Relaxed point defects in Ti15Ga5Sn4 (I4/mcm)

Each is one defect in a periodic cell, named by the atoms that it adds and removes. Nearby atoms may have rearranged, and its site needn't be the most stable one. Unless it was free, the lattice is the bulk crystal's, which may come from another functional.

One interstitial N atom (Ga20NSn16Ti60, net moment 4.1 μB), relaxed in r2SCAN with the lattice free:
97
Lattice="0.0186 -10.4751 0 -10.4751 0.0186 0 0 0 -15.2923" pbc="T T T"
Ti -2.275 -9.68 -15.287
Ga -6.926 -8.749 -15.287
Ti -9.69 -8.162 -15.287
Ti -4.438 -7.517 -15.287
Ga -1.701 -6.944 -15.287
Ti -7.489 -5.991 -15.287
Ti -2.938 -4.457 -15.287
Ga -8.744 -3.492 -15.287
Ti -6 -2.939 -15.287
Ti -0.767 -2.256 -15.287
Ga -3.525 -1.693 -15.287
Ti -8.19 -0.748 -15.286
Ti -5.221 -10.463 -14.099
Ti -10.457 -5.205 -14.128
Ga 0.012 -10.445 -14.018
Ga -5.203 -5.23 -14.018
Ti -7.499 -4.452 -12.888
Ti -9.703 -2.247 -12.888
Ti -8.156 -9.676 -12.814
Ti -0.77 -8.169 -12.821
Ti -6.001 -7.523 -12.806
Ti -2.927 -6.012 -12.821
Ti -4.453 -2.923 -12.814
Ti -2.299 -0.768 -12.806
Sn -3.499 -8.741 -12.721
Sn -8.725 -6.953 -12.747
Sn -1.73 -3.492 -12.747
Sn -6.967 -1.716 -12.713
Ti -10.463 -5.212 -11.571
Ga -10.455 -10.447 -11.469
Ga -5.224 -5.222 -11.469
Ti -5.244 0.007 -11.46
Sn -8.726 -3.475 -10.41
Sn -6.954 -8.742 -10.205
Sn -1.7 -6.942 -10.234
Ti -7.531 -6.008 -10.174
Ti -0.784 -2.298 -10.174
Sn -3.518 -1.721 -10.205
Ti -2.292 -9.675 -10.124
Ti -9.673 -8.139 -10.131
Ti -4.432 -7.534 -10.124
Ti -2.916 -4.44 -10.131
Ti -6.029 -2.949 -10.096
Ti -8.2 -0.777 -10.096
Ga -0.007 -10.463 -8.919
Ti -10.427 -5.176 -8.938
Ga -5.221 -5.249 -8.919
Ti -5.248 0.004 -8.822
Ti -8.172 -9.707 -7.64
Ga -3.515 -8.757 -7.64
Ti -0.763 -8.138 -7.64
Ti -6.019 -7.524 -7.64
Ga -8.774 -6.996 -7.64
Ti -2.896 -6.005 -7.64
Ti -7.524 -4.504 -7.64
N -9.388 -4.137 -7.64
Ga -1.772 -3.542 -7.64
Ti -4.483 -2.939 -7.64
Ti -9.755 -2.272 -7.64
Ga -6.977 -1.725 -7.64
Ti -2.3 -0.786 -7.64
Ti -5.248 0.004 -6.459
Ga -0.007 -10.463 -6.362
Ga -5.221 -5.249 -6.362
Ti -10.427 -5.176 -6.343
Ti -2.292 -9.675 -5.157
Ti -4.432 -7.534 -5.157
Ti -6.029 -2.949 -5.184
Ti -8.2 -0.777 -5.184
Sn -6.954 -8.742 -5.075
Ti -9.673 -8.139 -5.15
Ti -7.531 -6.008 -5.107
Ti -2.916 -4.44 -5.15
Ti -0.784 -2.298 -5.107
Sn -3.518 -1.721 -5.075
Sn -1.7 -6.942 -5.046
Sn -8.726 -3.475 -4.871
Ga -10.455 -10.447 -3.811
Ga -5.224 -5.222 -3.811
Ti -5.244 0.007 -3.821
Ti -10.463 -5.212 -3.709
Sn -3.499 -8.741 -2.559
Sn -6.967 -1.716 -2.568
Ti -8.156 -9.676 -2.467
Ti -0.77 -8.169 -2.46
Ti -6.001 -7.523 -2.475
Sn -8.725 -6.953 -2.534
Ti -2.927 -6.012 -2.46
Sn -1.73 -3.492 -2.534
Ti -4.453 -2.923 -2.467
Ti -2.299 -0.768 -2.475
Ti -7.499 -4.452 -2.392
Ti -9.703 -2.247 -2.392
Ga 0.012 -10.445 -1.263
Ga -5.203 -5.23 -1.263
Ti -5.221 -10.463 -1.182
Ti -10.457 -5.205 -1.153
